Relaxed crystal structures

Mg3MoO6 (R3), relaxed in r2SCANh:
{"group": "R3", "cell": {"a": 5.113, "c": 13.76}, "sites": [["Mg", "3a", 0, 0, 0], ["Mg", "3a", 0, 0, 0.2173], ["Mg", "3a", 0, 0, 0.5055], ["Mo", "3a", 0, 0, 0.7092], ["O", "9b", 0.034, 0.333, 0.7738], ["O", "9b", 0.0458, 0.6734, 0.2802]]}
